Relaxed point defects in SiC (P63mc)

Each is one defect in a periodic cell, named by the atoms that it adds and removes. Nearby atoms may have rearranged, and its site needn't be the most stable one. Unless it was free, the lattice is the bulk crystal's, which may come from another functional.

One interstitial Ag atom (AgC72Si72, charge +1), loosely relaxed in r2SCAN:
145
Lattice="9.237 0 0 4.6185 7.9995 0 0 0 20.1367" pbc="T T T"
C 4.619 2.666 1.829
C 0.001 0.002 1.867
C 3.086 0.004 1.863
C 6.153 0.005 1.863
C 1.546 2.671 1.863
C 7.692 2.671 1.863
C 3.08 5.327 1.864
C 6.159 5.326 1.863
C 9.238 5.334 1.882
Si 3.097 1.789 2.452
Si 6.147 1.79 2.453
Si 9.24 1.793 2.462
Si 4.623 4.429 2.451
Si 7.7 4.448 2.496
Si 10.782 4.448 2.496
Si 6.171 7.109 2.462
Si 9.241 7.116 2.496
Si 12.312 7.111 2.463
C 3.141 1.817 4.343
C 6.107 1.821 4.343
C 9.243 1.832 4.344
C 4.628 4.379 4.341
C 6.202 7.094 4.343
C 12.294 7.101 4.346
C 7.701 4.45 4.398
C 10.791 4.451 4.398
C 9.247 7.125 4.398
Si 1.664 0.97 4.913
Si 7.59 0.978 4.918
Si 4.636 6.085 4.912
Si 4.628 0.899 5.031
Si 3.089 3.564 5.031
Si 6.17 3.565 5.032
Si 9.249 3.581 5.023
Si 7.72 6.228 5.023
Si 10.781 6.229 5.024
Ag 0.009 0 6.109
C 4.63 0.908 6.927
C 3.098 3.563 6.928
C 6.165 3.563 6.93
C 9.251 3.594 6.928
C 7.732 6.223 6.928
C 10.774 6.226 6.928
C 1.648 0.963 7.015
C 7.611 0.98 7.008
C 4.645 6.103 7.014
Si 3.131 1.811 7.598
Si 6.12 1.814 7.6
Si 4.628 4.395 7.602
Si 7.701 4.451 7.565
Si 10.794 4.451 7.564
Si 9.249 7.128 7.564
Si 9.245 1.897 7.659
Si 6.261 7.063 7.663
Si 12.239 7.068 7.664
C 3.098 1.791 9.478
C 6.152 1.791 9.48
C 9.243 1.796 9.5
C 4.626 4.434 9.481
C 7.702 4.45 9.451
C 10.787 4.45 9.451
C 6.175 7.111 9.503
C 9.245 7.121 9.45
C 12.315 7.113 9.504
Si 0.006 0.005 10.107
Si 3.096 0.011 10.109
Si 6.15 0.011 10.109
Si 1.556 2.677 10.108
Si 4.622 2.669 10.128
Si 7.689 2.678 10.108
Si 3.084 5.322 10.109
Si 6.162 5.321 10.109
Si 9.242 5.338 10.083
C 0.001 0.001 11.978
C 3.084 0.002 11.981
C 6.154 0.002 11.982
C 1.544 2.67 11.981
C 4.619 2.666 11.997
C 7.693 2.67 11.981
C 3.079 5.329 11.982
C 6.159 5.328 11.982
C 9.237 5.333 11.964
Si 1.538 0.887 12.603
Si 4.616 0.887 12.615
Si 7.693 0.887 12.604
Si 3.077 3.552 12.615
Si 6.154 3.552 12.615
Si 9.234 3.554 12.599
Si 4.616 6.218 12.604
Si 7.696 6.218 12.599
Si 10.772 6.218 12.6
C 1.533 0.883 14.48
C 4.612 0.882 14.488
C 7.691 0.883 14.481
C 3.072 3.55 14.488
C 6.152 3.55 14.488
C 9.231 3.549 14.477
C 4.612 6.216 14.481
C 7.692 6.215 14.477
C 10.77 6.216 14.478
Si 3.069 1.769 15.11
Si 6.15 1.769 15.11
Si 9.228 1.77 15.107
Si 4.609 4.436 15.11
Si 7.69 4.437 15.107
Si 10.765 4.437 15.107
Si 6.149 7.102 15.107
Si 9.228 7.1 15.107
Si 12.306 7.102 15.108
C 3.067 1.766 16.994
C 6.146 1.766 16.994
C 9.225 1.767 16.996
C 4.606 4.433 16.994
C 7.687 4.434 16.992
C 10.762 4.434 16.992
C 6.147 7.099 16.996
C 9.225 7.097 16.992
C 12.303 7.099 16.996
Si 1.531 0.88 17.611
Si 4.609 0.877 17.605
Si 7.688 0.88 17.611
Si 3.067 3.548 17.605
Si 6.151 3.548 17.605
Si 9.228 3.549 17.612
Si 4.609 6.213 17.611
Si 7.69 6.212 17.612
Si 10.765 6.212 17.612
C 1.533 0.883 19.498
C 4.612 0.882 19.486
C 7.69 0.883 19.497
C 3.072 3.55 19.486
C 6.151 3.55 19.486
C 9.23 3.55 19.499
C 4.611 6.215 19.498
C 7.691 6.215 19.499
C 10.769 6.215 19.499
Si 4.614 2.663 20.089
Si 7.691 2.666 20.108
Si 10.775 2.666 20.108
Si 6.156 5.326 20.109
Si 9.233 5.33 20.12
Si 12.311 5.326 20.109
Si 7.697 7.997 20.108
Si 10.769 7.997 20.109
Si 13.852 7.996 20.112

One interstitial Ag atom (AgC72Si72, charge +3), loosely relaxed in r2SCAN:
145
Lattice="9.237 0 0 4.6185 7.9995 0 0 0 20.1367" pbc="T T T"
C 4.618 2.668 1.856
C 7.694 2.663 1.888
C 10.772 2.663 1.892
C 3.082 5.326 1.86
C 6.149 5.324 1.855
C 9.234 5.331 1.876
C 7.697 7.994 1.874
C 10.773 7.994 1.876
C 13.852 7.998 1.892
Si 3.097 1.779 2.456
Si 6.144 1.778 2.461
Si 9.233 1.78 2.456
Si 4.62 4.441 2.474
Si 7.687 4.456 2.459
Si 10.787 4.457 2.46
Si 6.165 7.091 2.455
Si 9.238 7.109 2.487
Si 12.311 7.095 2.462
C 3.114 1.793 4.342
C 7.673 4.469 4.349
C 6.165 7.076 4.34
C 6.133 1.791 4.353
C 4.624 4.443 4.376
C 10.809 4.47 4.35
C 9.246 7.112 4.393
C 12.318 7.079 4.354
C 9.233 1.786 4.461
Si 1.667 0.818 4.876
Si 7.574 0.813 4.908
Si 9.245 3.732 4.903
Si 4.627 0.89 5.009
Si 3.094 3.562 4.999
Si 6.156 3.564 5.003
Si 4.627 6.213 4.998
Si 7.712 6.23 5.008
Si 10.786 6.227 5.021
Si 9.198 1.836 6.362
C 1.673 0.829 6.726
C 7.677 0.876 6.823
C 9.248 3.62 6.813
C 4.661 0.891 6.919
C 3.093 3.561 6.904
C 6.17 3.561 6.905
C 4.635 6.224 6.901
C 7.732 6.202 6.913
C 10.802 6.222 6.932
Si 3.14 1.792 7.51
Si 6.179 1.798 7.542
Si 4.626 4.446 7.543
Si 7.697 4.43 7.54
Si 10.799 4.439 7.548
Si 6.189 7.056 7.501
Si 12.342 7.104 7.547
Si 9.257 7.11 7.559
Ag 9.783 1.361 8.408
C 3.042 1.779 9.441
C 6.15 1.783 9.44
C 4.607 4.451 9.433
C 7.689 4.456 9.443
C 6.144 7.135 9.445
C 9.231 7.119 9.448
C 10.757 4.446 9.453
C 12.308 7.123 9.456
Si 3.077 0.001 10.104
Si 6.141 0.005 10.096
Si 4.598 2.679 10.084
Si 6.133 5.334 10.087
Si 9.222 5.344 10.099
Si 12.308 5.33 10.092
C 9.15 1.832 10.174
Si 7.582 2.729 10.179
Si 10.804 2.752 10.267
Si 13.793 7.908 10.284
C 3.07 0.003 11.979
C 6.154 0.003 11.975
C 4.614 2.67 11.971
C 3.078 5.33 11.979
C 6.149 5.333 11.972
C 9.229 5.332 11.976
C 1.564 2.685 12.115
C 7.681 2.674 12.078
C 4.613 7.967 12.123
Si 4.61 0.888 12.616
Si 6.12 3.573 12.642
Si 7.688 6.22 12.617
Si 10.769 6.219 12.616
Si 1.552 0.878 12.674
Si 7.668 0.877 12.669
Si 3.103 3.57 12.663
Si 9.229 3.576 12.668
Si 4.611 6.177 12.664
C 1.536 0.879 14.528
C 4.609 0.885 14.491
C 7.682 0.88 14.527
C 3.082 3.554 14.526
C 6.147 3.553 14.511
C 9.227 3.554 14.525
C 4.612 6.201 14.524
C 7.687 6.215 14.49
C 10.769 6.214 14.49
Si 3.074 1.768 15.144
Si 6.14 1.768 15.141
Si 9.226 1.768 15.145
Si 7.685 4.442 15.14
Si 10.768 4.441 15.142
Si 6.15 7.096 15.142
Si 9.225 7.102 15.123
Si 12.301 7.095 15.142
Si 4.607 4.433 15.161
C 3.065 1.763 17.02
C 6.14 1.764 17.018
C 9.221 1.764 17.023
C 4.603 4.427 17.033
C 7.681 4.433 17.017
C 10.761 4.432 17.018
C 6.144 7.095 17.018
C 9.222 7.097 17.006
C 12.299 7.094 17.018
Si 1.529 0.875 17.632
Si 4.606 0.874 17.631
Si 7.683 0.876 17.631
Si 3.063 3.541 17.636
Si 6.151 3.541 17.634
Si 9.224 3.546 17.632
Si 4.607 6.215 17.634
Si 7.688 6.212 17.63
Si 10.762 6.211 17.631
C 1.529 0.879 19.517
C 4.609 0.877 19.51
C 7.686 0.879 19.516
C 3.065 3.544 19.515
C 6.151 3.544 19.511
C 9.226 3.546 19.516
C 4.608 6.215 19.512
C 7.688 6.212 19.51
C 10.765 6.212 19.511
Si 4.612 2.659 20.111
Si 7.692 2.658 20.118
Si 10.766 2.658 20.12
Si 6.15 5.324 20.11
Si 9.23 5.329 20.119
Si 12.309 5.326 20.113
Si 7.694 7.99 20.118
Si 10.767 7.99 20.12
Si 13.848 7.995 20.12

One interstitial Ag atom (AgC72Si72, charge -1), loosely relaxed in r2SCAN:
145
Lattice="9.237 0 0 4.6185 7.9995 0 0 0 20.1367" pbc="T T T"
Si 6.276 7.036 1.424
C 3.175 0.047 1.772
C 9.077 0.102 1.753
C 6.169 5.22 1.782
C 6.129 0.017 1.884
C 4.607 2.679 1.888
C 7.677 2.695 1.875
C 10.771 2.673 1.88
C 9.235 5.342 1.88
C 12.314 5.346 1.881
Si 3.075 1.779 2.507
Si 6.148 1.796 2.519
Si 9.205 1.831 2.489
Si 4.625 4.465 2.51
Si 7.692 4.462 2.505
Si 10.778 4.458 2.518
Si 9.228 7.123 2.507
Si 12.266 7.131 2.494
Ag 5.592 7.488 3.385
C 3.076 1.791 4.424
C 6.157 1.8 4.42
C 9.237 1.807 4.441
C 4.624 4.47 4.424
C 7.694 4.479 4.415
C 10.776 4.464 4.419
C 9.221 7.129 4.413
C 12.309 7.13 4.435
Si 3.089 3.576 5.048
Si 4.62 0.909 5.057
Si 7.696 0.918 5.069
Si 6.166 3.584 5.057
Si 9.231 3.584 5.056
Si 10.769 6.251 5.052
Si 1.571 0.981 5.234
Si 4.581 6.188 5.226
Si 7.752 6.214 5.169
C 6.199 7.109 5.2
C 4.625 0.91 6.964
C 7.711 0.911 6.971
C 3.092 3.579 6.953
C 6.168 3.586 6.964
C 9.243 3.58 6.954
C 10.785 6.247 6.955
C 1.553 1.005 7.087
C 4.553 6.201 7.081
C 7.789 6.2 7.056
Si 6.172 7.129 7.474
Si 3.099 1.824 7.624
Si 6.165 1.8 7.582
Si 9.235 1.823 7.62
Si 4.613 4.444 7.622
Si 7.72 4.453 7.614
Si 10.783 4.466 7.57
Si 9.265 7.126 7.614
Si 12.297 7.128 7.619
C 6.166 7.125 9.434
C 3.101 1.801 9.495
C 6.164 1.794 9.475
C 9.23 1.802 9.491
C 4.626 4.443 9.495
C 7.704 4.446 9.489
C 10.784 4.46 9.46
C 9.255 7.135 9.49
C 12.309 7.136 9.493
Si 0.013 0.007 10.078
Si 3.075 0.007 10.079
Si 6.161 0.019 10.11
Si 4.629 2.676 10.114
Si 7.696 2.678 10.109
Si 10.781 2.68 10.089
Si 9.241 5.346 10.088
Si 12.319 5.346 10.09
Si 6.162 5.356 10.08
C 0.003 0.005 11.964
C 3.079 0.005 11.966
C 6.158 0.01 11.983
C 4.623 2.671 11.986
C 7.696 2.672 11.983
C 10.778 2.674 11.97
C 6.159 5.341 11.966
C 9.239 5.338 11.97
C 12.316 5.339 11.971
Si 1.538 0.89 12.585
Si 4.613 0.89 12.592
Si 7.7 0.889 12.589
Si 3.076 3.559 12.591
Si 6.157 3.562 12.592
Si 9.236 3.559 12.59
Si 4.618 6.226 12.585
Si 7.694 6.226 12.586
Si 10.774 6.224 12.59
C 1.536 0.887 14.465
C 4.613 0.884 14.463
C 7.696 0.883 14.46
C 3.071 3.553 14.467
C 6.154 3.553 14.462
C 9.234 3.553 14.467
C 4.613 6.216 14.464
C 7.694 6.217 14.466
C 10.772 6.215 14.467
Si 3.075 1.774 15.09
Si 6.154 1.769 15.078
Si 9.227 1.772 15.091
Si 4.61 4.433 15.09
Si 7.691 4.435 15.091
Si 10.769 4.437 15.103
Si 6.15 7.103 15.091
Si 9.233 7.104 15.091
Si 12.306 7.104 15.09
C 6.155 1.762 16.944
C 3.081 1.77 16.967
C 9.22 1.769 16.968
C 4.609 4.422 16.966
C 7.686 4.423 16.969
C 10.766 4.431 16.992
C 6.148 7.098 16.973
C 9.235 7.105 16.97
C 12.3 7.101 16.968
Si 1.536 0.898 17.574
Si 4.63 0.889 17.581
Si 7.683 0.881 17.591
Si 3.075 3.544 17.613
Si 6.15 3.526 17.578
Si 9.227 3.543 17.612
Si 4.598 6.202 17.574
Si 7.706 6.206 17.577
Si 10.77 6.215 17.614
C 1.549 0.936 19.424
C 4.648 0.898 19.449
C 6.152 3.517 19.444
C 4.58 6.179 19.427
C 7.738 6.192 19.434
C 7.697 0.875 19.461
C 3.077 3.548 19.5
C 9.225 3.544 19.499
C 10.773 6.22 19.5
Si 3.106 0.02 20.01
Si 6.155 5.29 20.015
Si 4.654 7.978 20.043
Si 6.165 0.006 20.114
Si 4.62 2.66 20.117
Si 7.694 2.652 20.116
Si 10.773 2.668 20.111
Si 9.241 5.325 20.114
Si 12.31 5.328 20.112

One interstitial Ag atom (AgC72Si72, atomic moments summing to 0.4 μB), loosely relaxed in r2SCAN:
145
Lattice="9.237 0 0 4.6185 7.9995 0 0 0 20.1367" pbc="T T T"
C 9.054 0.115 1.661
Si 6.255 7.055 1.669
C 3.163 0.041 1.782
C 6.167 5.239 1.787
C 6.111 0.026 1.869
C 4.598 2.682 1.891
C 7.659 2.706 1.864
C 10.773 2.678 1.87
C 9.236 5.341 1.88
C 12.31 5.34 1.872
Si 9.196 1.875 2.446
Si 12.224 7.117 2.449
Si 3.069 1.777 2.516
Si 6.14 1.799 2.518
Si 4.622 4.466 2.517
Si 7.696 4.466 2.51
Si 10.779 4.455 2.518
Si 9.228 7.118 2.511
Ag 5.235 7.672 3.464
C 3.092 1.782 4.426
C 6.162 1.795 4.414
C 9.238 1.806 4.436
C 4.637 4.456 4.425
C 7.71 4.459 4.411
C 10.793 4.453 4.415
C 9.249 7.12 4.407
C 12.315 7.123 4.435
Si 4.635 0.899 5.06
Si 7.686 0.92 5.083
Si 3.102 3.565 5.055
Si 6.179 3.572 5.061
Si 9.249 3.578 5.057
Si 7.773 6.201 5.14
Si 10.787 6.236 5.055
C 6.235 7.083 5.055
Si 1.62 0.949 5.244
Si 4.631 6.151 5.242
C 4.635 0.902 6.961
C 7.719 0.904 6.972
C 3.102 3.57 6.955
C 6.178 3.577 6.962
C 9.255 3.571 6.952
C 7.78 6.202 7.031
C 10.796 6.239 6.952
C 1.564 0.974 7.082
C 4.584 6.201 7.08
Si 6.186 7.118 7.54
Si 3.111 1.812 7.628
Si 6.172 1.793 7.588
Si 9.246 1.812 7.619
Si 4.626 4.435 7.627
Si 7.726 4.449 7.609
Si 10.793 4.458 7.575
Si 9.27 7.119 7.61
Si 12.31 7.122 7.619
C 3.108 1.796 9.495
C 6.17 1.789 9.474
C 9.239 1.796 9.488
C 4.634 4.439 9.495
C 7.711 4.444 9.484
C 10.791 4.455 9.46
C 6.175 7.119 9.455
C 9.261 7.128 9.485
C 12.318 7.129 9.489
Si 0.016 0.005 10.085
Si 3.087 0.005 10.089
Si 6.168 0.013 10.108
Si 1.55 2.676 10.092
Si 4.635 2.671 10.117
Si 7.703 2.673 10.107
Si 3.089 5.341 10.093
Si 6.17 5.345 10.09
Si 9.248 5.341 10.09
C 0.007 0.003 11.967
C 3.085 0.003 11.97
C 6.162 0.007 11.982
C 1.545 2.672 11.971
C 4.627 2.669 11.988
C 7.7 2.67 11.981
C 3.083 5.336 11.972
C 6.164 5.337 11.971
C 9.243 5.336 11.97
Si 1.542 0.889 12.585
Si 4.618 0.888 12.593
Si 7.702 0.889 12.589
Si 3.08 3.557 12.591
Si 6.161 3.56 12.594
Si 9.239 3.557 12.59
Si 4.621 6.223 12.585
Si 7.699 6.223 12.587
Si 10.778 6.222 12.59
C 1.537 0.887 14.465
C 4.614 0.884 14.465
C 7.696 0.885 14.463
C 3.072 3.554 14.468
C 6.155 3.555 14.466
C 9.235 3.554 14.469
C 4.614 6.218 14.465
C 7.696 6.218 14.468
C 10.773 6.217 14.469
Si 3.074 1.775 15.086
Si 6.151 1.772 15.075
Si 9.23 1.774 15.087
Si 4.61 4.436 15.086
Si 7.692 4.437 15.09
Si 10.769 4.439 15.098
Si 6.152 7.104 15.086
Si 9.233 7.105 15.09
Si 12.308 7.105 15.087
C 6.145 1.771 16.944
C 3.074 1.774 16.967
C 9.222 1.772 16.97
C 4.606 4.429 16.967
C 7.685 4.43 16.975
C 10.764 4.436 16.989
C 6.148 7.101 16.973
C 9.231 7.107 16.976
C 12.301 7.103 16.97
Si 1.536 0.894 17.569
Si 4.621 0.893 17.577
Si 7.675 0.891 17.57
Si 3.072 3.549 17.601
Si 6.145 3.536 17.576
Si 9.226 3.548 17.604
Si 4.603 6.207 17.57
Si 7.698 6.212 17.58
Si 10.768 6.219 17.605
C 1.544 0.911 19.439
C 7.673 0.895 19.439
C 6.143 3.531 19.449
C 4.597 6.198 19.44
C 4.629 0.903 19.451
C 9.225 3.549 19.495
C 3.073 3.553 19.492
C 7.715 6.206 19.455
C 10.77 6.224 19.496
Si 3.102 0.016 20.031
Si 9.231 0.003 19.991
Si 6.156 5.3 20.033
Si 6.15 0.013 20.099
Si 4.613 2.667 20.116
Si 7.682 2.666 20.099
Si 10.773 2.67 20.105
Si 9.238 5.33 20.116
Si 12.31 5.332 20.106

One interstitial Ag atom (AgC72Si72, charge +2, atomic moments summing to 0.6 μB), loosely relaxed in r2SCAN:
145
Lattice="9.237 0 0 4.6185 7.9995 0 0 0 20.1367" pbc="T T T"
C 9.231 0.003 1.894
C 4.614 2.672 1.854
C 7.691 2.666 1.89
C 10.769 2.665 1.893
C 3.08 5.328 1.856
C 6.146 5.328 1.853
C 9.231 5.333 1.875
C 7.694 7.996 1.874
C 10.771 7.997 1.874
Si 3.095 1.782 2.461
Si 6.139 1.782 2.464
Si 9.23 1.784 2.468
Si 4.617 4.444 2.477
Si 7.683 4.46 2.461
Si 10.786 4.46 2.463
Si 6.161 7.094 2.461
Si 9.237 7.112 2.489
Si 12.308 7.096 2.465
C 3.11 1.794 4.343
C 6.129 1.795 4.347
C 7.67 4.474 4.344
C 10.808 4.472 4.348
C 6.163 7.081 4.342
C 12.317 7.081 4.35
C 4.622 4.446 4.377
C 9.243 7.115 4.392
C 9.228 1.791 4.466
Si 1.659 0.825 4.886
Si 7.569 0.816 4.912
Si 9.241 3.738 4.908
Si 4.626 0.893 5.015
Si 3.092 3.564 5.005
Si 6.156 3.566 5.008
Si 4.626 6.218 5.004
Si 7.709 6.233 5.014
Si 10.786 6.23 5.023
Si 9.186 1.847 6.388
C 1.686 0.826 6.726
C 7.664 0.875 6.798
C 9.247 3.639 6.793
C 4.665 0.893 6.92
C 3.095 3.56 6.906
C 6.173 3.562 6.907
C 4.638 6.225 6.904
C 7.734 6.203 6.915
C 10.806 6.223 6.929
Si 3.147 1.791 7.522
Si 6.185 1.796 7.549
Si 7.703 4.431 7.549
Si 10.798 4.438 7.549
Si 6.194 7.054 7.516
Si 12.344 7.111 7.549
Si 4.629 4.446 7.55
Si 9.261 7.111 7.563
Ag 9.806 1.324 8.399
C 3.072 1.779 9.449
C 6.172 1.783 9.443
C 4.62 4.446 9.438
C 7.702 4.438 9.446
C 10.769 4.439 9.449
C 9.241 7.113 9.449
C 6.157 7.113 9.46
C 12.319 7.118 9.454
Si 6.154 0.003 10.093
Si 4.619 2.671 10.088
Si 3.079 5.326 10.088
Si 6.152 5.324 10.092
Si 9.232 5.334 10.094
Si 7.705 7.994 10.101
C 9.178 1.821 10.163
Si 1.58 2.734 10.249
Si 7.615 2.714 10.205
Si 4.574 7.909 10.281
C 3.071 0 11.979
C 6.153 0.001 11.974
C 4.612 2.67 11.978
C 3.077 5.327 11.979
C 6.146 5.328 11.981
C 9.229 5.329 11.974
C 1.565 2.685 12.098
C 7.652 2.689 12.083
C 4.609 7.958 12.115
Si 4.609 0.888 12.612
Si 7.686 6.216 12.612
Si 10.768 6.217 12.608
Si 1.545 0.879 12.661
Si 7.669 0.887 12.66
Si 3.096 3.565 12.659
Si 6.121 3.566 12.658
Si 9.22 3.565 12.656
Si 4.609 6.182 12.664
C 1.531 0.879 14.523
C 4.606 0.884 14.491
C 7.678 0.881 14.523
C 3.079 3.556 14.525
C 6.131 3.557 14.526
C 9.222 3.553 14.519
C 4.606 6.196 14.527
C 7.682 6.213 14.491
C 10.766 6.213 14.488
Si 3.068 1.769 15.136
Si 6.137 1.77 15.137
Si 9.22 1.768 15.139
Si 7.678 4.437 15.136
Si 10.763 4.437 15.133
Si 6.143 7.096 15.136
Si 9.221 7.1 15.116
Si 12.299 7.097 15.134
Si 4.602 4.433 15.167
C 3.063 1.764 17.018
C 6.137 1.765 17.019
C 9.219 1.765 17.022
C 4.599 4.43 17.04
C 7.678 4.433 17.017
C 10.759 4.433 17.015
C 6.141 7.096 17.017
C 9.219 7.097 17.004
C 12.296 7.096 17.016
Si 1.526 0.877 17.629
Si 4.603 0.876 17.626
Si 7.68 0.877 17.628
Si 3.06 3.543 17.633
Si 6.145 3.544 17.632
Si 9.222 3.547 17.628
Si 4.603 6.215 17.632
Si 7.684 6.212 17.625
Si 10.76 6.212 17.625
C 1.527 0.88 19.517
C 4.606 0.88 19.509
C 7.684 0.881 19.515
C 3.061 3.544 19.514
C 6.15 3.545 19.512
C 9.224 3.548 19.515
C 4.606 6.22 19.513
C 7.685 6.213 19.509
C 10.764 6.214 19.508
Si 9.227 -0.001 20.123
Si 4.609 2.663 20.11
Si 7.691 2.66 20.121
Si 10.763 2.659 20.123
Si 6.146 5.326 20.109
Si 9.228 5.331 20.119
Si 12.308 5.327 20.11
Si 7.692 7.992 20.119
Si 10.764 7.992 20.119
